Relaxed surfaces of TiSO (I4/m)

Miller indices refer to the conventional cell with roughly a = 10.7 Å, c = 3.3 Å. A slab's termination, or an adsorbate's site, needn't be the most stable one. Unless it was free, the lattice is the bulk crystal's, which may come from another functional.

A (100) slab (8 O, 8 S and 8 Ti atoms), relaxed in r2SCAN+rVV10:
24
Lattice="3.1782 0 0 0 10.6644 0 0 0 24.344" pbc="T T F"
O 0 6.952 7.264
Ti 1.589 6.946 8.194
S 1.589 2.091 8.362
O 1.589 4.897 8.367
S 1.589 9.351 8.599
Ti 0 3.868 8.767
S 0 6.827 10.18
Ti 0 9.095 10.392
O 0 0.588 10.619
Ti 1.589 1.604 10.811
S 0 3.547 10.998
O 1.589 9.162 11.589
O 1.589 1.502 12.755
S 0 7.117 13.346
Ti 1.589 9.061 13.533
O 0 10.077 13.725
Ti 0 1.569 13.952
S 0 3.837 14.164
Ti 0 6.796 15.577
S 1.589 1.313 15.745
O 1.589 5.767 15.977
S 1.589 8.574 15.982
Ti 1.589 3.718 16.15
O 0 3.713 17.08

A (110) slab (8 O, 8 S and 8 Ti atoms), relaxed in r2SCAN+rVV10 with the first 11 atoms held:
24
Lattice="3.1782 0 0 1.5891 7.5409 0 0 0 29.7706" pbc="T T F"
S 3.178 0.305 11.985
O 1.589 3.033 11.974
O 3.178 5.229 12.695
Ti 1.589 1.545 13.36
Ti 1.589 5.996 13.505
O 3.178 2.312 14.169
O 1.589 4.507 14.891
S 3.178 7.236 14.88
Ti 3.178 3.698 15.658
S 1.589 2.323 16.898
S 3.178 5.218 17.507
O 3.178 4.216 7.325
Ti 1.589 3.831 8.201
S 3.178 2.319 9.375
S 1.589 5.281 9.976
Ti 3.178 3.818 11.199
Ti 1.589 3.836 18.762
S 1.589 0.377 19.437
O 3.178 3.031 19.514
O 1.589 5.198 20.247
Ti 3.178 6.191 20.81
Ti 3.178 1.649 20.995
O 1.589 2.268 21.693
S 1.589 7.132 22.362
